Relaxed structures from a DFT study of an O vacancy holding one H in amorphous InGaZnO4 of low density (5.24 g/cm³)

They can include metastable forms and reference structures, such as a clean host or a free molecule. Learned potentials proposed many of the starting structures, and made any amorphous part.

A periodic cell (Ga24HIn24O95Zn24, charge -1), relaxed in HSE06:
168
Lattice="13.4327 0 0 0 13.4327 0 0 0 13.4327" pbc="T T T"
O 3.033 0.304 0.082
O 1.713 2.843 0.373
Zn 7.392 3.775 0.435
Zn 7.213 12.435 0.43
O 4.348 5.899 0.526
Ga 3.428 2.069 0.563
In 6.262 6.694 0.592
O 13.26 5.222 0.841
O 9.828 8.162 0.802
In 1.562 9.91 0.867
In 9.88 6.029 1.001
O 12.878 9.504 1.003
Ga 8.509 9.304 1.258
In 4.213 12.659 1.424
In 13.261 7.264 1.46
O 3.282 10.74 1.54
Ga 0.929 3.975 1.619
O 7.968 5.365 1.624
O 7.113 8.176 1.676
O 4.306 1.38 2.006
Zn 3.197 6.515 1.954
O 7.003 2.826 2.09
O 1.696 7.901 2.127
O 6.519 13.111 2.125
Zn 11.453 4.311 2.319
Ga 6.018 1.46 2.647
O 13.041 3.131 2.606
O 2.12 4.946 2.595
O 8.516 10.473 2.652
Ga 12.565 9.943 2.784
O 5.602 10.366 2.821
O 4.566 7.412 3.028
Ga 5.982 8.58 3.035
O 10.035 3.264 3.088
O 0.866 10.57 3.059
O 12.394 8.064 3.246
Ga 3.848 10.628 3.313
In 8.082 4.084 3.362
O 3.463 12.459 3.484
O 11.328 10.936 3.622
In 7.021 11.678 3.581
H 11.466 5.536 3.843
Zn 1.598 8.814 3.825
O 13.412 0.163 3.886
O 9.494 7.87 4.039
Zn 1.425 12.252 4.012
Ga 13.358 2.001 4.071
Ga 11.118 7.048 4.197
O 5.889 1.215 4.445
Zn 1.765 4.533 4.387
In 9.61 9.979 4.379
Zn 11.854 12.614 4.519
Ga 10.227 2.238 4.584
O 3.419 9.422 4.584
O 1.519 2.66 4.664
O 7.116 5.276 4.674
O 6.442 8.326 4.797
O 10.306 0.389 4.917
Zn 7.911 7.02 4.952
Zn 4.42 13.326 4.966
O 8.472 2.666 5.055
O 11.957 2.575 5.243
In 4.522 7.548 5.183
O 8.382 11.544 5.167
O 5.702 11.894 5.263
O 4.237 5.522 5.515
O 1.037 8.826 5.615
Ga 7.027 1.822 5.747
O 2.035 11.764 5.818
O 1.203 5.564 5.893
O 11.531 7.045 5.99
Zn 6.026 4.877 6.2
Zn 2.002 1.866 6.338
In 0.078 7.234 6.276
O 10.179 9.658 6.335
O 12.306 11.864 6.338
Ga 7.08 11.973 6.43
O 3.679 0.728 6.51
Ga 9.562 0.25 6.582
In 2.655 9.888 6.592
O 7.705 0.351 6.681
O 5.991 2.919 6.801
O 8.464 6.826 6.761
O 0.436 0.988 7.008
In 2.931 5.214 7.024
Zn 10.056 7.828 7.008
O 3.645 8.041 7.048
Ga 11.032 10.951 7.225
In 0.657 12.337 7.206
In 12.296 2.265 7.306
O 10.106 1.848 7.436
O 3.009 3.222 7.362
Ga 4.479 2.155 7.493
O 10.027 12.399 7.843
O 5.838 5.677 8.045
O 7.052 11.346 8.091
O 1.119 10.229 8.154
O 3.895 11.031 8.191
Zn 3.549 12.986 8.156
O 13.216 7.577 8.328
O 12.913 3.909 8.471
In 7.45 7.059 8.488
O 2.355 5.987 8.8
O 11.551 10.018 8.76
O 9.422 8.035 8.941
O 4.368 1.129 9.003
Ga 9.154 2.199 8.989
In 4.188 7.389 9.013
Ga 13.232 9.279 8.991
Zn 5.654 10.296 8.983
O 1.698 12.732 8.988
O 6.005 8.388 9.056
Zn 8.379 12.15 9.136
In 0.15 5.759 9.194
Zn 6.603 4.322 9.31
O 12.188 1.523 9.357
O 7.485 2.601 9.552
Zn 10.937 13.392 9.645
Zn 0.308 0.387 9.846
In 2.466 10.741 9.773
O 9.068 0.457 9.857
O 8.203 5.619 9.943
Ga 10.131 9.462 9.863
Ga 11.94 3.364 10.029
O 10.126 3.26 10.107
O 11.761 5.482 10.221
O 4.987 4.011 10.302
O 3.385 8.95 10.289
O 12.395 12.401 10.281
O 9.212 10.933 10.41
In 10.005 6.58 10.482
Zn 2.568 5.099 10.567
O 0.298 9.576 10.746
In 4.307 2.152 10.781
O 5.981 11.025 10.781
O 2.395 3.219 10.933
O 3.932 6.467 11.062
O 0.859 6.017 11.156
O 10.698 8.418 11.215
O 3.228 12.105 11.223
O 5.696 0.638 11.408
In 7.703 1.202 11.363
Zn 8.827 4.212 11.381
O 0.975 0.827 11.625
Ga 5.046 12.371 11.553
O 12.864 3.396 11.683
Zn 0.76 7.897 11.752
In 12.699 11.138 11.814
Ga 1.063 2.62 12.017
Ga 3.768 8.125 11.957
In 4.852 4.864 12.199
Ga 9.252 11.363 12.207
In 12.396 5.405 12.296
O 10.131 5.5 12.345
Ga 1.964 12.899 12.336
Zn 6.216 9.992 12.408
O 8.238 2.776 12.493
O 8.456 12.991 12.546
O 6.812 5.259 12.644
O 4.521 2.868 12.819
O 5.398 8.346 12.758
O 10.92 10.856 12.766
O 12.63 7.412 12.904
O 2.218 8.51 12.856
O 0.927 11.536 12.956
Zn 11.217 8.84 13.077
O 7.995 10.406 13.256
O 5.427 11.873 13.314

A periodic cell (Ga24HIn24O95Zn24, charge +1), relaxed in r2SCAN:
168
Lattice="13.4327 0 0 0 13.4327 0 0 0 13.4327" pbc="T T T"
O 3.16 0.39 0.085
H 11.172 3.589 0.188
O 1.862 2.927 0.406
Zn 6.817 3.526 0.385
O 7.178 5.513 0.481
O 3.99 5.931 0.466
Zn 7.257 12.467 0.468
Ga 3.546 2.127 0.691
In 9.109 6.269 0.797
In 5.724 6.984 0.831
O 13.285 5.223 0.868
O 9.815 8.236 0.886
O 12.869 9.5 0.933
In 1.542 9.993 0.871
Ga 8.509 9.432 1.327
In 13.269 7.255 1.403
O 3.306 10.752 1.541
In 4.27 12.695 1.479
Zn 11.355 3.264 1.691
Ga 0.91 3.95 1.658
O 7.199 8.177 1.731
Zn 3.023 6.512 2.061
O 6.545 13.204 2.127
O 4.349 1.419 2.163
O 7.054 2.983 2.219
O 1.655 7.915 2.174
O 13.107 2.86 2.494
Ga 6.092 1.553 2.739
O 2.062 4.93 2.683
O 9.824 5.667 2.7
Ga 12.487 9.885 2.716
O 8.503 10.657 2.667
O 4.707 7.44 2.772
O 5.641 10.425 2.875
O 10.067 2.826 2.977
O 0.803 10.531 3.026
O 12.146 7.952 3.075
Ga 6.115 8.678 3.123
Ga 3.855 10.605 3.316
In 8.392 4.072 3.474
O 3.474 12.441 3.52
O 11.324 10.911 3.608
In 7.018 11.83 3.651
Ga 10.636 7.029 3.766
O 0.016 0.063 3.917
Zn 1.508 8.824 3.852
O 9.173 8.092 4.028
Zn 1.443 12.182 4.015
Ga 13.415 1.893 4.063
In 9.578 10.095 4.436
O 6.03 1.146 4.51
Zn 1.661 4.487 4.453
O 3.37 9.339 4.532
Ga 10.304 2.068 4.609
O 7.106 5.251 4.553
Zn 11.906 12.528 4.553
O 1.548 2.608 4.665
O 6.355 8.327 4.889
O 10.331 0.249 4.969
Zn 7.811 6.999 4.966
Zn 4.416 13.346 4.991
In 4.451 7.535 5.115
O 12.016 2.496 5.22
O 8.613 2.691 5.155
O 8.369 11.6 5.28
O 5.669 11.897 5.322
O 4.2 5.526 5.446
O 11.254 6.732 5.517
O 0.913 8.753 5.617
Ga 7.12 1.859 5.812
O 2.042 11.688 5.811
O 1.062 5.568 5.887
In 13.179 7.176 6.017
Zn 6.017 4.902 6.141
O 10.33 9.553 6.309
Zn 2.019 1.901 6.378
O 12.32 11.835 6.375
O 3.701 0.763 6.535
Ga 7.02 12.017 6.515
Ga 9.571 0.152 6.627
In 2.588 9.812 6.604
O 8.414 6.702 6.747
O 7.721 0.375 6.778
O 6.021 2.978 6.779
Zn 10.011 7.715 6.836
O 0.492 0.98 7.049
In 2.844 5.331 6.976
O 3.587 7.974 7.022
In 0.685 12.325 7.215
In 12.315 2.231 7.301
O 3.023 3.316 7.345
Ga 11.056 10.896 7.258
O 10.161 1.769 7.454
Ga 4.492 2.231 7.466
O 10.028 12.319 7.896
O 5.829 5.64 8.043
O 12.91 7.56 8.139
O 1.093 10.19 8.159
O 3.897 11.046 8.201
O 7.017 11.354 8.158
Zn 3.601 13.015 8.179
O 12.852 3.921 8.458
In 7.435 7.062 8.491
O 2.24 6.074 8.77
O 11.536 10.052 8.838
O 9.429 7.996 8.866
Ga 13.183 9.216 8.938
O 4.376 1.234 9.011
Ga 9.2 2.145 8.987
In 4.172 7.403 9.001
Zn 5.613 10.307 9.027
O 1.746 12.736 8.993
In 13.409 5.819 9.128
O 5.99 8.397 9.069
Zn 8.364 12.143 9.176
Zn 6.709 4.316 9.265
O 12.229 1.505 9.369
O 7.511 2.551 9.484
Zn 10.988 13.339 9.649
Zn 0.377 0.428 9.85
Ga 10.075 9.437 9.837
In 2.438 10.783 9.774
O 9.122 0.416 9.883
Ga 11.971 3.311 10.048
O 8.164 5.604 10.037
O 10.143 3.143 10.225
O 11.663 5.402 10.306
O 3.354 8.985 10.261
O 12.488 12.446 10.32
O 9.173 10.906 10.424
Zn 2.377 5.289 10.53
In 9.961 6.582 10.491
O 5.409 4.047 10.646
O 0.232 9.524 10.715
In 4.575 2.201 10.801
O 6 11.016 10.819
O 3.878 6.517 11.046
O 0.716 6.083 11.101
O 10.573 8.415 11.244
O 2.767 3.515 11.253
O 3.266 12.104 11.255
In 7.788 1.191 11.375
Zn 8.891 4.157 11.42
O 5.756 0.633 11.476
O 1.258 0.977 11.509
O 13.062 3.425 11.601
Ga 5.07 12.366 11.595
Zn 0.599 7.902 11.772
In 12.714 11.121 11.822
Ga 3.621 8.191 11.93
Ga 1.262 2.725 12.041
Ga 9.254 11.357 12.207
In 4.451 4.84 12.26
Ga 2.046 12.979 12.348
In 12.283 5.285 12.398
O 7.995 2.878 12.485
O 9.992 5.557 12.46
Zn 6.189 10.025 12.474
O 8.505 13.008 12.581
O 5.216 8.447 12.818
O 10.918 10.846 12.778
O 12.482 7.34 12.908
O 2.081 8.523 12.861
O 0.953 11.634 12.948
Zn 11.176 8.844 13.068
O 4.878 2.971 13.176
O 7.981 10.426 13.27
O 5.468 11.877 13.361

A periodic cell (Ga24HIn24O95Zn24, charge +1), relaxed in HSE06:
168
Lattice="13.4327 0 0 0 13.4327 0 0 0 13.4327" pbc="T T T"
O 3.138 0.384 0.111
H 11.197 3.486 0.134
O 1.871 2.932 0.398
Zn 6.816 3.534 0.387
O 3.997 5.935 0.449
O 7.183 5.526 0.487
Zn 7.258 12.462 0.476
Ga 3.55 2.121 0.69
In 9.108 6.263 0.807
In 5.722 6.983 0.818
O 13.262 5.208 0.869
O 9.786 8.224 0.876
O 12.874 9.494 0.928
In 1.535 9.987 0.868
Ga 8.49 9.423 1.32
In 13.263 7.238 1.404
O 3.283 10.762 1.55
In 4.258 12.694 1.483
Ga 0.895 3.934 1.645
Zn 11.352 3.166 1.653
O 7.176 8.182 1.725
O 4.372 1.405 2.145
Zn 3.024 6.493 2.056
O 6.564 13.193 2.144
O 7.069 2.974 2.219
O 1.636 7.886 2.169
O 13.112 2.819 2.472
Ga 6.11 1.543 2.732
O 2.037 4.918 2.671
O 9.808 5.668 2.706
Ga 12.481 9.873 2.702
O 8.503 10.641 2.66
O 4.7 7.425 2.756
O 5.627 10.414 2.882
O 10.066 2.814 2.969
O 12.132 7.942 3.049
O 0.794 10.514 3.02
Ga 6.084 8.662 3.11
Ga 3.848 10.606 3.315
In 8.397 4.061 3.474
O 3.475 12.438 3.521
O 11.322 10.893 3.601
In 7.021 11.8 3.641
Ga 10.639 7.02 3.768
Zn 1.506 8.817 3.84
O 0.005 0.051 3.911
O 9.188 8.089 4.04
Zn 1.436 12.173 4
Ga 13.408 1.875 4.055
Zn 1.624 4.475 4.437
In 9.582 10.085 4.427
O 6.028 1.176 4.504
O 3.36 9.336 4.524
Ga 10.312 2.067 4.6
O 1.534 2.6 4.649
O 7.136 5.234 4.564
Zn 11.897 12.511 4.555
O 6.344 8.319 4.871
O 10.343 0.257 4.987
Zn 7.807 6.998 4.965
Zn 4.442 13.358 4.978
O 12.018 2.497 5.218
O 8.628 2.687 5.152
In 4.454 7.571 5.159
O 8.368 11.578 5.252
O 5.697 11.918 5.311
O 4.22 5.576 5.494
O 11.27 6.74 5.516
O 0.91 8.721 5.609
Ga 7.131 1.86 5.802
O 2.01 11.671 5.81
O 1.066 5.566 5.878
In 13.184 7.161 6.038
Zn 6.042 4.903 6.157
O 10.322 9.572 6.307
Zn 2.02 1.895 6.356
O 12.33 11.825 6.384
O 3.7 0.765 6.522
Ga 7.051 12.019 6.498
Ga 9.593 0.184 6.646
In 2.537 9.81 6.594
O 7.745 0.376 6.755
O 6.026 2.963 6.769
O 8.398 6.747 6.754
Zn 10.004 7.733 6.832
O 0.476 0.994 7.026
In 2.834 5.312 6.968
O 3.593 8.042 7.038
In 0.681 12.35 7.204
In 12.321 2.256 7.3
O 3.024 3.313 7.317
Ga 11.056 10.9 7.262
Ga 4.492 2.233 7.441
O 10.173 1.792 7.477
O 10.047 12.337 7.895
O 5.882 5.624 8.051
O 12.935 7.564 8.147
O 7.043 11.369 8.143
O 1.103 10.189 8.19
O 3.916 11.079 8.209
Zn 3.606 13.037 8.177
O 12.84 3.944 8.458
In 7.433 7.062 8.504
O 2.262 6.085 8.745
O 11.526 10.04 8.834
O 9.426 7.987 8.884
O 4.372 1.266 8.998
Ga 9.211 2.155 9.012
In 4.141 7.449 9.007
Ga 13.182 9.226 8.957
Zn 5.643 10.32 9.011
O 1.735 12.745 8.972
In 13.388 5.832 9.144
O 5.976 8.393 9.053
Zn 8.399 12.139 9.169
Zn 6.733 4.331 9.305
O 12.251 1.52 9.361
O 7.528 2.554 9.51
Zn 11.002 13.371 9.669
Ga 10.074 9.426 9.846
In 2.48 10.813 9.751
Zn 0.382 0.424 9.873
O 9.13 0.426 9.896
Ga 11.986 3.313 10.052
O 8.174 5.617 10.065
O 10.165 3.144 10.24
O 11.658 5.415 10.322
O 3.324 8.998 10.276
O 9.172 10.895 10.431
O 12.482 12.465 10.362
Zn 2.38 5.303 10.505
In 9.955 6.578 10.51
O 5.415 4.055 10.673
O 0.158 9.508 10.742
In 4.6 2.217 10.778
O 5.97 11.024 10.822
O 3.869 6.526 11.042
O 0.72 6.094 11.08
O 2.774 3.524 11.241
O 10.537 8.402 11.26
O 3.253 12.127 11.256
In 7.789 1.186 11.383
O 5.754 0.64 11.453
O 1.26 0.983 11.525
Zn 8.928 4.138 11.461
O 13.082 3.444 11.591
Ga 5.059 12.378 11.601
Zn 0.591 7.904 11.784
In 12.709 11.126 11.838
Ga 3.615 8.191 11.936
Ga 1.275 2.733 12.037
Ga 9.252 11.353 12.211
In 4.419 4.834 12.256
In 12.28 5.282 12.402
Ga 2.034 12.98 12.365
O 7.997 2.859 12.496
O 10.007 5.545 12.489
Zn 6.185 10.026 12.463
O 8.5 13.002 12.579
O 5.213 8.446 12.813
O 10.915 10.838 12.771
O 12.482 7.324 12.92
O 2.079 8.529 12.866
O 0.944 11.634 12.956
Zn 11.163 8.827 13.072
O 4.867 2.984 13.182
O 7.973 10.428 13.269
O 5.458 11.904 13.365

A periodic cell (Ga24HIn24O95Zn24, charge +1), relaxed in r2SCAN:
168
Lattice="13.4327 0 0 0 13.4327 0 0 0 13.4327" pbc="T T T"
O 3.168 0.464 0.03
Zn 6.771 3.381 0.339
In 8.785 6.271 0.299
O 3.92 6.006 0.389
Zn 7.233 12.554 0.436
O 1.78 2.925 0.459
O 9.679 8.134 0.602
Ga 3.519 2.208 0.664
O 13.124 5.214 0.914
In 5.572 7.128 0.852
In 1.565 9.986 0.905
O 12.863 9.555 0.96
Ga 8.485 9.36 1.214
In 13.22 7.271 1.51
O 3.352 10.759 1.529
In 4.221 12.731 1.455
Ga 0.858 4.005 1.681
O 7.203 8.086 1.696
Zn 2.994 6.532 2.022
O 4.346 1.431 2.101
O 7.01 2.909 2.165
O 8.875 5.63 2.243
O 1.666 7.964 2.162
O 6.596 13.181 2.163
O 2.029 4.997 2.684
O 8.524 10.387 2.699
Ga 6.054 1.495 2.767
O 13.099 3.169 2.796
H 8.974 6.462 2.761
O 4.713 7.462 2.821
Ga 12.554 9.979 2.756
O 5.709 10.364 2.84
O 0.875 10.599 3.046
Zn 11.644 4.506 3.147
O 10.191 3.233 3.191
O 12.357 8.121 3.247
Ga 6.204 8.636 3.154
Ga 3.931 10.598 3.294
In 8.237 3.988 3.485
O 3.534 12.436 3.518
O 11.313 10.951 3.608
In 7.115 11.735 3.607
O 0.051 0.124 3.928
Zn 1.553 8.859 3.864
Ga 11.165 6.788 4.022
O 9.498 7.715 3.995
Zn 1.494 12.237 4.038
Ga 0.034 1.946 4.164
In 9.676 9.857 4.382
O 5.932 1.186 4.545
Zn 1.7 4.509 4.469
O 3.459 9.361 4.544
Zn 11.918 12.568 4.526
O 7.098 5.218 4.644
Ga 10.319 2.151 4.656
O 1.628 2.628 4.745
O 10.363 0.312 4.927
O 6.494 8.243 4.894
Zn 7.969 6.904 5.014
O 8.541 2.58 5.113
In 4.521 7.536 5.149
Zn 4.442 13.267 5.056
O 8.46 11.474 5.211
O 12.042 2.555 5.3
O 5.754 11.849 5.276
O 4.234 5.521 5.471
O 1.05 8.84 5.657
Ga 7.083 1.78 5.847
O 2.121 11.756 5.831
O 11.511 6.836 5.869
O 1.188 5.553 5.978
Zn 6.023 4.863 6.183
In 0.018 7.242 6.238
O 10.298 9.524 6.318
O 12.352 11.823 6.335
Zn 2.09 1.869 6.433
Ga 7.125 11.896 6.457
Ga 9.614 0.147 6.586
O 3.768 0.722 6.601
In 2.7 9.88 6.622
O 7.754 0.284 6.743
O 8.514 6.665 6.808
O 6.072 2.936 6.878
O 0.516 0.964 7.028
In 2.958 5.243 7.05
Zn 10.121 7.685 6.951
O 3.675 8.023 7.041
Ga 11.079 10.879 7.204
In 0.704 12.313 7.217
O 10.182 1.773 7.407
In 12.368 2.229 7.35
O 3.088 3.248 7.443
Ga 4.552 2.167 7.566
O 10.071 12.316 7.864
O 5.835 5.666 8.037
O 7.099 11.247 8.109
O 1.123 10.231 8.164
O 3.92 11.055 8.233
Zn 3.606 13.014 8.249
O 13.143 7.573 8.322
O 13.001 3.869 8.539
In 7.452 7.088 8.484
O 11.57 10.034 8.79
Ga 9.238 2.13 8.943
O 2.389 5.996 8.863
O 9.445 8.02 8.888
In 4.208 7.408 9.008
Ga 13.24 9.275 9.014
Zn 5.643 10.321 9.029
O 1.736 12.749 9.021
O 4.422 1.183 9.112
O 6.026 8.41 9.12
Zn 8.396 12.111 9.135
Zn 6.684 4.295 9.2
In 0.176 5.764 9.19
O 12.219 1.48 9.389
O 7.572 2.589 9.492
Zn 10.982 13.298 9.647
O 9.115 0.409 9.84
Ga 10.142 9.447 9.849
In 2.432 10.794 9.806
Zn 0.345 0.38 9.886
O 8.18 5.623 10.016
O 10.181 3.181 10.126
Ga 12.012 3.31 10.074
O 3.351 8.988 10.244
O 11.78 5.424 10.27
In 10.047 6.548 10.387
O 9.207 10.903 10.426
O 12.451 12.403 10.371
O 5.312 4.06 10.524
Zn 2.562 5.235 10.696
O 0.3 9.606 10.777
O 6.006 11.139 10.786
In 4.434 2.254 10.884
O 4.007 6.556 11.065
O 2.62 3.369 11.183
O 0.846 6.073 11.192
O 10.724 8.367 11.18
In 7.75 1.2 11.306
Zn 8.851 4.114 11.258
O 3.242 12.131 11.276
O 5.721 0.731 11.548
O 1.08 0.924 11.607
Ga 5.041 12.46 11.581
O 12.954 3.41 11.718
Zn 0.67 7.94 11.79
Ga 3.644 8.227 11.915
In 12.721 11.147 11.931
Ga 1.169 2.685 12.089
Ga 9.247 11.389 12.203
In 4.956 5.061 12.263
In 12.402 5.396 12.341
O 10.039 5.451 12.331
O 7.997 2.892 12.435
Zn 6.167 10.14 12.44
Ga 2.016 12.992 12.378
O 8.492 13.045 12.544
O 5.224 8.56 12.797
O 10.885 10.829 12.801
O 2.134 8.574 12.867
O 12.57 7.4 12.953
Zn 11.198 8.832 13.04
O 0.961 11.654 13.037
O 4.83 3.072 13.13
O 7.951 10.49 13.274
O 5.452 11.953 13.346
O 6.794 5.549 13.395

A periodic cell (Ga24HIn24O95Zn24, charge +1), relaxed in HSE06:
168
Lattice="13.4327 0 0 0 13.4327 0 0 0 13.4327" pbc="T T T"
O 3.143 0.451 0.051
Zn 6.769 3.376 0.34
In 8.78 6.264 0.306
O 3.927 6.014 0.38
Zn 7.243 12.548 0.446
O 1.793 2.919 0.455
O 9.646 8.127 0.592
Ga 3.529 2.194 0.66
In 5.565 7.138 0.843
O 13.142 5.21 0.902
In 1.561 9.978 0.902
O 12.87 9.554 0.951
Ga 8.467 9.355 1.215
In 13.22 7.26 1.511
O 3.334 10.762 1.54
In 4.2 12.722 1.453
Ga 0.859 3.993 1.672
O 7.18 8.094 1.696
Zn 2.995 6.518 2.025
O 4.38 1.403 2.074
O 7.019 2.901 2.166
O 8.87 5.625 2.243
O 1.653 7.945 2.158
O 6.65 13.174 2.182
O 2.027 4.977 2.678
Ga 12.552 9.97 2.74
O 8.531 10.38 2.696
Ga 6.08 1.475 2.758
O 13.096 3.156 2.777
H 8.983 6.448 2.763
O 4.704 7.454 2.81
O 5.702 10.357 2.853
O 0.869 10.586 3.039
Zn 11.629 4.491 3.122
O 10.178 3.216 3.18
O 12.353 8.116 3.224
Ga 6.175 8.623 3.151
Ga 3.929 10.601 3.299
In 8.237 3.978 3.481
O 3.533 12.434 3.515
O 11.314 10.934 3.6
In 7.123 11.712 3.603
O 0.038 0.115 3.916
Zn 1.552 8.86 3.858
Ga 11.166 6.795 4.022
O 9.501 7.721 4.002
Zn 1.485 12.229 4.027
Ga 0.017 1.934 4.147
In 9.681 9.853 4.378
O 5.936 1.209 4.536
Zn 1.673 4.491 4.457
O 3.457 9.362 4.543
Zn 11.905 12.556 4.523
Ga 10.317 2.145 4.646
O 1.608 2.612 4.726
O 7.126 5.2 4.654
O 10.364 0.313 4.94
O 6.477 8.234 4.884
Zn 7.963 6.905 5.017
Zn 4.468 13.283 5.037
O 8.55 2.578 5.113
In 4.521 7.565 5.186
O 8.455 11.447 5.197
O 12.037 2.544 5.297
O 5.776 11.869 5.265
O 4.252 5.565 5.517
O 1.065 8.8 5.658
Ga 7.092 1.78 5.838
O 2.089 11.735 5.829
O 11.523 6.849 5.865
O 1.194 5.555 5.963
Zn 6.039 4.864 6.197
In 0.02 7.227 6.249
O 10.302 9.539 6.312
O 12.355 11.82 6.345
Zn 2.082 1.861 6.411
Ga 7.144 11.9 6.446
Ga 9.628 0.169 6.603
O 3.761 0.722 6.584
In 2.671 9.879 6.622
O 7.771 0.285 6.724
O 8.501 6.703 6.815
O 6.071 2.92 6.865
Zn 10.117 7.7 6.946
O 0.504 0.971 7.026
In 2.944 5.237 7.044
O 3.684 8.068 7.06
Ga 11.081 10.881 7.209
In 0.699 12.325 7.21
In 12.373 2.246 7.348
O 10.193 1.784 7.428
O 3.087 3.251 7.403
Ga 4.545 2.169 7.537
O 10.082 12.325 7.863
O 5.874 5.662 8.052
O 7.105 11.274 8.103
O 1.129 10.23 8.184
O 3.925 11.07 8.228
Zn 3.602 13.031 8.241
O 13.163 7.573 8.325
O 12.981 3.894 8.533
In 7.458 7.087 8.499
O 2.392 5.998 8.848
O 11.566 10.022 8.789
O 9.451 8.008 8.903
Ga 9.249 2.137 8.962
In 4.199 7.431 9.014
Ga 13.241 9.277 9.024
Zn 5.663 10.329 9.02
O 1.728 12.748 9.004
O 4.406 1.214 9.094
O 6.024 8.406 9.107
Zn 8.426 12.105 9.129
Zn 6.707 4.311 9.238
In 0.165 5.775 9.205
O 12.237 1.496 9.382
O 7.588 2.592 9.509
Zn 10.993 13.33 9.666
In 2.465 10.81 9.783
Zn 0.35 0.379 9.898
O 9.12 0.417 9.85
Ga 10.143 9.435 9.855
O 8.195 5.63 10.036
O 10.199 3.18 10.139
Ga 12.024 3.313 10.076
O 3.332 8.992 10.249
O 11.778 5.434 10.288
In 10.045 6.546 10.405
O 9.205 10.888 10.431
O 12.447 12.42 10.401
O 5.323 4.068 10.551
Zn 2.563 5.244 10.685
O 0.245 9.591 10.794
O 5.972 11.139 10.795
In 4.441 2.269 10.86
O 4.007 6.561 11.064
O 2.632 3.371 11.182
O 0.843 6.078 11.183
O 10.7 8.357 11.191
In 7.745 1.197 11.308
Zn 8.883 4.099 11.288
O 3.23 12.143 11.274
O 5.712 0.737 11.514
O 1.091 0.929 11.611
Ga 5.029 12.47 11.588
O 12.974 3.421 11.71
Zn 0.655 7.944 11.807
Ga 3.638 8.227 11.915
In 12.716 11.15 11.936
Ga 1.184 2.687 12.088
Ga 9.246 11.385 12.204
In 4.953 5.065 12.273
In 12.41 5.394 12.343
O 7.999 2.873 12.442
O 10.038 5.45 12.351
Zn 6.164 10.145 12.441
Ga 2.003 12.988 12.385
O 8.485 13.038 12.533
O 5.212 8.566 12.798
O 10.884 10.824 12.79
O 2.132 8.58 12.865
O 12.561 7.385 12.969
Zn 11.181 8.819 13.045
O 0.953 11.649 13.037
O 4.827 3.077 13.137
O 7.948 10.492 13.277
O 6.79 5.564 13.395
O 5.446 11.982 13.354
